Relaxed structures from a DFT study of HCO adsorbed on Rh(111) precovered with 4.0 CHC per nm²

They can include metastable forms and reference structures, such as a clean host or a free molecule. Learned potentials proposed many of the starting structures, and made any amorphous part.

A slab (C9H5ORh64), relaxed in rev-vdW-DF2 with the first 32 atoms held:
79
Lattice="10.7803 0 0 -5.3901 9.336 0 0 0 22.5" pbc="T T F"
Rh 0 1.556 6
Rh 2.695 1.556 6
Rh 5.39 1.556 6
Rh 8.085 1.556 6
Rh -1.347 3.89 6
Rh 1.347 3.89 6
Rh 4.043 3.89 6
Rh 6.738 3.89 6
Rh -2.695 6.224 6
Rh 0 6.224 6
Rh 2.695 6.224 6
Rh 5.39 6.224 6
Rh -4.043 8.558 6
Rh -1.348 8.558 6
Rh 1.348 8.558 6
Rh 4.043 8.558 6
Rh 1.347 0.778 8.2
Rh 4.043 0.778 8.2
Rh 6.738 0.778 8.2
Rh 9.433 0.778 8.2
Rh 0 3.112 8.2
Rh 2.695 3.112 8.2
Rh 5.39 3.112 8.2
Rh 8.085 3.112 8.2
Rh -1.347 5.446 8.2
Rh 1.347 5.446 8.2
Rh 4.043 5.446 8.2
Rh 6.738 5.446 8.2
Rh -2.695 7.78 8.2
Rh 0 7.78 8.2
Rh 2.695 7.78 8.2
Rh 5.39 7.78 8.2
Rh -4.04 7.001 10.333
Rh 2.706 0.004 10.355
Rh 5.388 0.011 10.357
Rh 8.077 0.003 10.363
Rh 10.764 0.023 10.38
Rh 4.048 2.325 10.351
Rh 6.723 2.322 10.355
Rh -1.359 2.356 10.375
Rh 1.347 2.354 10.365
Rh -2.691 4.671 10.385
Rh -0.006 4.652 10.442
Rh 2.684 4.657 10.363
Rh 5.396 4.666 10.377
Rh -1.344 6.986 10.385
Rh 1.325 6.988 10.371
Rh 4.029 7.005 10.358
Rh 2.668 1.548 12.539
Rh 4.016 3.945 12.538
Rh 6.745 3.922 12.531
Rh 2.667 6.212 12.543
Rh -1.397 8.556 12.534
Rh 8.133 1.506 12.554
Rh -0.013 1.567 12.58
Rh 5.308 6.184 12.563
Rh 1.433 8.511 12.553
Rh 4.058 8.543 12.624
Rh -4.054 8.669 12.553
Rh -2.698 6.245 12.671
Rh -0.02 6.282 12.68
Rh -1.356 3.909 12.854
Rh 1.341 3.895 12.857
Rh 5.382 1.539 13.415
C 6.7 7.04 13.769
C -0.032 8.978 13.924
C 7.053 2.446 13.954
C 3.721 2.48 13.96
C 5.537 7.731 14.102
C 0.358 7.68 14.211
C 2.893 3.546 14.275
C 7.877 3.514 14.266
C -0.009 3.38 14.376
O -0.012 2.113 14.611
H 5.157 7.996 15.094
H 2.812 4.079 15.23
H 7.951 4.051 15.218
H 0.682 7.268 15.175
H -0.01 4.041 15.267

A slab (C9H5ORh64), relaxed in rev-vdW-DF2 with the first 32 atoms held:
79
Lattice="10.7803 0 0 -5.3901 9.336 0 0 0 22.5" pbc="T T F"
Rh 0 1.556 6
Rh 2.695 1.556 6
Rh 5.39 1.556 6
Rh 8.085 1.556 6
Rh -1.347 3.89 6
Rh 1.347 3.89 6
Rh 4.043 3.89 6
Rh 6.738 3.89 6
Rh -2.695 6.224 6
Rh 0 6.224 6
Rh 2.695 6.224 6
Rh 5.39 6.224 6
Rh -4.043 8.558 6
Rh -1.348 8.558 6
Rh 1.348 8.558 6
Rh 4.043 8.558 6
Rh 1.347 0.778 8.2
Rh 4.043 0.778 8.2
Rh 6.738 0.778 8.2
Rh 9.433 0.778 8.2
Rh 0 3.112 8.2
Rh 2.695 3.112 8.2
Rh 5.39 3.112 8.2
Rh 8.085 3.112 8.2
Rh -1.347 5.446 8.2
Rh 1.347 5.446 8.2
Rh 4.043 5.446 8.2
Rh 6.738 5.446 8.2
Rh -2.695 7.78 8.2
Rh 0 7.78 8.2
Rh 2.695 7.78 8.2
Rh 5.39 7.78 8.2
Rh 6.727 2.323 10.349
Rh -4.043 7.002 10.341
Rh 2.698 9.334 10.349
Rh 0.009 0.011 10.373
Rh 2.698 0.024 10.366
Rh 5.382 0.018 10.357
Rh -1.344 2.347 10.375
Rh 1.336 2.348 10.381
Rh 4.049 2.33 10.357
Rh -2.679 4.667 10.393
Rh -0.001 4.667 10.395
Rh 2.683 4.657 10.368
Rh 5.388 4.659 10.387
Rh -1.34 7.005 10.373
Rh 1.333 6.992 10.363
Rh 4.039 7.017 10.398
Rh 8.125 1.512 12.514
Rh 6.733 3.917 12.545
Rh 2.713 6.204 12.547
Rh 1.418 8.497 12.529
Rh -1.361 8.554 12.538
Rh 2.656 1.545 12.586
Rh 1.304 3.893 12.628
Rh 4.037 3.928 12.581
Rh -2.666 6.235 12.632
Rh 5.32 6.188 12.596
Rh -4.015 8.576 12.586
Rh 4.024 8.564 12.599
Rh -0.019 1.521 12.705
Rh -1.363 3.895 12.694
Rh 0.033 6.234 12.708
Rh 5.478 1.475 13.474
C 6.548 6.89 13.865
C 3.883 2.447 13.962
C 7.125 2.454 13.958
C 0.002 8.886 13.953
C 2.676 3.098 14.129
C 8.004 3.498 14.206
C -3.123 7.562 14.246
C 0.481 7.606 14.222
C -0.338 0.842 14.479
O 4.366 9.156 14.68
H 2.195 3.36 15.08
H 8.153 4.05 15.142
H 0.931 7.23 15.149
H -2.634 7.864 15.169
H 0.078 1.368 15.369

A slab (C9H5ORh64), relaxed in rev-vdW-DF2 with the first 32 atoms held:
79
Lattice="10.7803 0 0 -5.3901 9.336 0 0 0 22.5" pbc="T T F"
Rh 0 1.556 6
Rh 2.695 1.556 6
Rh 5.39 1.556 6
Rh 8.085 1.556 6
Rh -1.347 3.89 6
Rh 1.347 3.89 6
Rh 4.043 3.89 6
Rh 6.738 3.89 6
Rh -2.695 6.224 6
Rh 0 6.224 6
Rh 2.695 6.224 6
Rh 5.39 6.224 6
Rh -4.043 8.558 6
Rh -1.348 8.558 6
Rh 1.348 8.558 6
Rh 4.043 8.558 6
Rh 1.347 0.778 8.2
Rh 4.043 0.778 8.2
Rh 6.738 0.778 8.2
Rh 9.433 0.778 8.2
Rh 0 3.112 8.2
Rh 2.695 3.112 8.2
Rh 5.39 3.112 8.2
Rh 8.085 3.112 8.2
Rh -1.347 5.446 8.2
Rh 1.347 5.446 8.2
Rh 4.043 5.446 8.2
Rh 6.738 5.446 8.2
Rh -2.695 7.78 8.2
Rh 0 7.78 8.2
Rh 2.695 7.78 8.2
Rh 5.39 7.78 8.2
Rh 2.7 0.007 10.332
Rh 5.389 0.018 10.349
Rh 4.033 6.988 10.35
Rh 10.772 0.008 10.358
Rh 4.05 2.331 10.361
Rh 6.716 2.33 10.358
Rh -1.356 2.354 10.379
Rh 1.346 2.361 10.381
Rh -0.002 4.67 10.42
Rh 2.68 4.662 10.377
Rh 5.386 4.657 10.362
Rh 8.084 4.66 10.381
Rh -1.344 7 10.378
Rh 1.331 7 10.376
Rh 6.735 6.988 10.361
Rh 2.712 9.327 10.374
Rh 0.015 1.52 12.527
Rh 2.628 1.522 12.544
Rh 8.116 1.508 12.532
Rh 4.037 3.974 12.529
Rh 2.703 6.25 12.509
Rh -4.026 8.579 12.509
Rh 1.408 8.564 12.522
Rh 6.684 3.985 12.578
Rh -2.752 6.265 12.57
Rh -1.423 8.571 12.55
Rh 4.056 8.568 12.591
Rh 5.371 6.276 12.698
Rh -1.459 3.861 12.811
Rh -0.026 6.335 12.833
Rh 1.427 3.855 12.943
Rh 5.335 1.569 13.356
C 3.68 2.478 13.924
C 6.958 2.546 13.927
C -0.055 9.007 13.925
C 0.045 4.601 14.011
C 8.301 2.668 14.244
C 2.96 3.597 14.313
C -1.076 5.295 14.334
C 0.537 7.796 14.251
C 4.991 6.907 14.474
O 4.365 7.975 14.672
H 8.818 2.474 15.189
H -1.595 5.594 15.243
H 1 7.473 15.189
H 2.977 4.143 15.261
H 5.308 6.329 15.372

A slab (C9H5ORh64), relaxed in rev-vdW-DF2 with the first 32 atoms held:
79
Lattice="10.7803 0 0 -5.3901 9.336 0 0 0 22.5" pbc="T T F"
Rh 0 1.556 6
Rh 2.695 1.556 6
Rh 5.39 1.556 6
Rh 8.085 1.556 6
Rh -1.347 3.89 6
Rh 1.347 3.89 6
Rh 4.043 3.89 6
Rh 6.738 3.89 6
Rh -2.695 6.224 6
Rh 0 6.224 6
Rh 2.695 6.224 6
Rh 5.39 6.224 6
Rh -4.043 8.558 6
Rh -1.348 8.558 6
Rh 1.348 8.558 6
Rh 4.043 8.558 6
Rh 1.347 0.778 8.2
Rh 4.043 0.778 8.2
Rh 6.738 0.778 8.2
Rh 9.433 0.778 8.2
Rh 0 3.112 8.2
Rh 2.695 3.112 8.2
Rh 5.39 3.112 8.2
Rh 8.085 3.112 8.2
Rh -1.347 5.446 8.2
Rh 1.347 5.446 8.2
Rh 4.043 5.446 8.2
Rh 6.738 5.446 8.2
Rh -2.695 7.78 8.2
Rh 0 7.78 8.2
Rh 2.695 7.78 8.2
Rh 5.39 7.78 8.2
Rh 4.047 2.323 10.347
Rh -4.034 7.006 10.331
Rh -2.69 9.335 10.345
Rh 5.388 0.001 10.355
Rh 8.08 0.011 10.371
Rh 10.763 0.016 10.375
Rh 1.343 2.342 10.372
Rh 6.722 2.314 10.387
Rh 9.427 2.339 10.371
Rh -2.696 4.676 10.384
Rh 0.002 4.673 10.385
Rh 2.689 4.655 10.386
Rh 5.418 4.663 10.379
Rh -1.339 6.993 10.386
Rh 1.333 6.988 10.388
Rh 4.032 7.018 10.354
Rh 2.665 1.516 12.532
Rh -1.441 3.886 12.534
Rh 4.097 3.95 12.526
Rh 2.718 6.243 12.53
Rh 5.316 6.212 12.55
Rh -1.41 8.508 12.518
Rh 1.44 8.503 12.536
Rh -0.047 1.616 12.632
Rh 6.739 3.905 12.561
Rh 4.057 8.602 12.63
Rh -4.063 8.684 12.573
Rh 8.039 1.566 12.657
Rh -2.73 6.24 12.656
Rh 1.493 3.847 12.89
Rh 0.009 6.278 12.974
Rh 5.356 1.479 13.094
C 6.699 7.042 13.784
C 3.762 2.441 13.879
C -0.127 4.582 13.89
C -0.052 8.954 13.856
C 5.529 7.716 14.113
C -0.172 3.224 14.168
C 3.043 3.556 14.28
C 0.527 7.779 14.315
C 6.954 2.085 14.361
O 6.925 3.352 14.585
H -0.25 2.73 15.142
H 5.123 7.941 15.104
H 7.134 1.436 15.241
H 3.024 4.098 15.23
H 0.975 7.544 15.284
